Relaxed structures from a DFT study of MoCl5 adsorbed on bare Si(100), with buckled dimers (p(2×2))

They can include metastable forms and reference structures, such as a clean host or a free molecule. Learned potentials proposed many of the starting structures, and made any amorphous part.

A slab (Cl5H16MoSi56, net moment 1 μB), relaxed in r2SCAN+rVV10 with the first 32 atoms held:
78
Lattice="10.8715 0 0 0 10.8715 0 0 0 30" pbc="T T F"
H 0.814 0.797 5.007
H 6.227 0.815 5
H 1.92 1.904 5.007
H 7.338 1.927 5
H 3.515 3.532 5.007
H 8.969 3.509 5
H 4.622 4.638 5.007
H 10.08 4.62 5
H 6.25 6.233 5.007
H 0.791 6.251 5
H 7.356 7.339 5.007
H 1.903 7.362 5
H 3.533 8.945 5
H 8.951 8.968 5.007
H 4.644 10.056 5
H 10.057 10.074 5.007
Si 0 0 5.929
Si 5.436 0 5.929
Si 2.718 2.718 5.929
Si 8.154 2.718 5.929
Si 0 5.436 5.929
Si 5.436 5.436 5.929
Si 2.718 8.154 5.929
Si 8.154 8.154 5.929
Si 4.077 1.359 7.287
Si 9.513 1.359 7.287
Si 1.359 4.077 7.287
Si 6.795 4.077 7.287
Si 4.077 6.795 7.287
Si 9.513 6.795 7.287
Si 1.359 9.513 7.287
Si 6.795 9.513 7.287
Si 8.158 0.011 8.643
Si 10.828 2.764 8.626
Si 8.147 5.431 8.648
Si 0.027 8.143 8.643
Si 5.41 8.163 8.649
Si 2.751 10.837 8.628
Si 5.463 2.69 8.656
Si 2.696 5.457 8.656
Si 1.331 1.345 9.844
Si 4.063 4.057 9.946
Si 6.76 6.78 9.966
Si 9.51 9.494 9.952
Si 6.843 1.359 10.072
Si 9.499 4.108 10.069
Si 1.38 6.838 10.082
Si 4.08 9.503 10.08
Si 0.038 0.004 11.221
Si 2.655 2.655 11.198
Si 5.392 5.413 11.31
Si 8.148 8.135 11.286
Si 10.818 5.529 11.43
Si 5.526 10.815 11.425
Si 8.183 2.736 11.494
Si 2.738 8.171 11.534
Si 4.066 1.357 12.584
Si 1.371 4.077 12.586
Si 9.654 1.321 12.731
Si 6.791 4.177 12.778
Si 4.24 6.825 12.824
Si 9.461 6.922 12.797
Si 6.788 9.341 12.807
Si 1.246 9.588 12.762
Si 8.863 10.136 13.504
Si 4.887 3.2 13.744
Si 3.209 4.918 13.745
Si 2.387 0.444 13.929
Si 0.531 2.374 13.944
Si 7.563 6.079 13.902
Si 10.463 8.608 14.143
Si 5.862 7.737 14.319
Mo 2.262 2.207 15.78
Cl 4.831 2.462 15.783
Cl 2.467 4.786 15.787
Cl 10.649 2.58 16.007
Cl 2.711 10.612 15.983
Cl 2.411 2.37 18.112

A slab (Cl5H16MoSi56, net moment 1 μB), relaxed in r2SCAN+rVV10 with the first 32 atoms held:
78
Lattice="10.8715 0 0 0 10.8715 0 0 0 30" pbc="T T F"
H 0.814 0.797 5.007
H 6.227 0.815 5
H 1.92 1.904 5.007
H 7.338 1.927 5
H 3.515 3.532 5.007
H 8.969 3.509 5
H 4.622 4.638 5.007
H 10.08 4.62 5
H 6.25 6.233 5.007
H 0.791 6.251 5
H 7.356 7.339 5.007
H 1.903 7.362 5
H 3.533 8.945 5
H 8.951 8.968 5.007
H 4.644 10.056 5
H 10.057 10.074 5.007
Si 0 0 5.929
Si 5.436 0 5.929
Si 2.718 2.718 5.929
Si 8.154 2.718 5.929
Si 0 5.436 5.929
Si 5.436 5.436 5.929
Si 2.718 8.154 5.929
Si 8.154 8.154 5.929
Si 4.077 1.359 7.287
Si 9.513 1.359 7.287
Si 1.359 4.077 7.287
Si 6.795 4.077 7.287
Si 4.077 6.795 7.287
Si 9.513 6.795 7.287
Si 1.359 9.513 7.287
Si 6.795 9.513 7.287
Si 8.15 0.014 8.64
Si 5.467 2.697 8.647
Si 10.839 2.753 8.649
Si 8.177 5.402 8.639
Si 2.698 5.456 8.642
Si 0.039 8.121 8.647
Si 5.4 8.182 8.64
Si 2.72 10.863 8.648
Si 1.332 1.368 9.937
Si 4.085 4.088 9.922
Si 6.789 6.784 9.887
Si 9.534 9.509 9.919
Si 6.829 1.367 10.069
Si 9.515 4.088 10.106
Si 1.361 6.77 10.097
Si 4.046 9.512 10.075
Si 2.709 2.738 11.23
Si 5.441 5.451 11.243
Si 8.196 8.09 11.178
Si 0.002 10.865 11.286
Si 5.459 10.865 11.413
Si 8.171 2.717 11.514
Si 10.851 5.451 11.531
Si 2.689 8.155 11.495
Si 4.065 1.445 12.65
Si 6.869 9.382 12.583
Si 6.736 4.17 12.732
Si 4.158 6.754 12.731
Si 9.579 1.277 12.811
Si 1.424 3.997 12.76
Si 9.486 6.964 12.779
Si 1.17 9.472 12.771
Si 2.281 0.415 13.746
Si 8.726 10.166 13.774
Si 0.592 2.134 13.947
Si 4.93 3.237 13.897
Si 3.242 4.943 13.928
Si 7.671 5.98 13.933
Si 5.943 7.709 13.969
Si 10.436 8.55 14.302
Cl 3.349 10.525 15.608
Cl 7.506 10.655 15.716
Cl 8.226 5.344 15.829
Cl 2.754 5.523 15.865
Mo 5.546 9.235 15.902
Cl 6.276 7.902 17.571

A slab (Cl5H16MoSi56, net moment 1 μB), relaxed in r2SCAN+rVV10 with the first 32 atoms held:
78
Lattice="10.8715 0 0 0 10.8715 0 0 0 30" pbc="T T F"
H 0.814 0.797 5.007
H 6.227 0.815 5
H 1.92 1.904 5.007
H 7.338 1.927 5
H 3.515 3.532 5.007
H 8.969 3.509 5
H 4.622 4.638 5.007
H 10.08 4.62 5
H 6.25 6.233 5.007
H 0.791 6.251 5
H 7.356 7.339 5.007
H 1.903 7.362 5
H 3.533 8.945 5
H 8.951 8.968 5.007
H 4.644 10.056 5
H 10.057 10.074 5.007
Si 0 0 5.929
Si 5.436 0 5.929
Si 2.718 2.718 5.929
Si 8.154 2.718 5.929
Si 0 5.436 5.929
Si 5.436 5.436 5.929
Si 2.718 8.154 5.929
Si 8.154 8.154 5.929
Si 4.077 1.359 7.287
Si 9.513 1.359 7.287
Si 1.359 4.077 7.287
Si 6.795 4.077 7.287
Si 4.077 6.795 7.287
Si 9.513 6.795 7.287
Si 1.359 9.513 7.287
Si 6.795 9.513 7.287
Si 8.135 0.002 8.638
Si 2.7 5.443 8.64
Si 8.179 5.42 8.636
Si 0.014 8.119 8.635
Si 5.402 8.21 8.641
Si 2.729 0.01 8.653
Si 5.476 2.664 8.651
Si 10.864 2.742 8.655
Si 4.098 4.063 9.902
Si 6.809 6.834 9.881
Si 9.508 9.496 9.919
Si 1.376 1.387 9.981
Si 6.794 1.29 10.103
Si 9.511 4.073 10.073
Si 1.336 6.773 10.061
Si 4.069 9.565 10.089
Si 10.837 0.009 11.242
Si 5.436 5.492 11.153
Si 2.764 2.758 11.325
Si 8.139 8.158 11.264
Si 8.183 2.656 11.433
Si 2.668 8.192 11.395
Si 0.003 5.409 11.499
Si 5.443 10.835 11.598
Si 6.73 4.132 12.536
Si 4.112 6.8 12.582
Si 9.469 6.882 12.726
Si 1.279 9.58 12.716
Si 9.601 1.292 12.766
Si 1.376 3.966 12.812
Si 4.131 1.529 12.892
Si 6.835 9.302 12.86
Si 2.013 0.779 13.539
Si 3.285 4.985 13.752
Si 7.68 5.816 13.799
Si 5.057 3.434 14.01
Si 5.797 7.463 14.039
Si 10.363 8.679 13.964
Si 8.629 10.363 13.967
Si 0.389 2.28 14.158
Mo 5.9 5.459 15.531
Cl 8.335 4.867 15.727
Cl 3.3 5.707 15.787
Cl 8.163 0.021 15.913
Cl 0.034 8.135 15.882
Cl 5.929 5.909 17.759
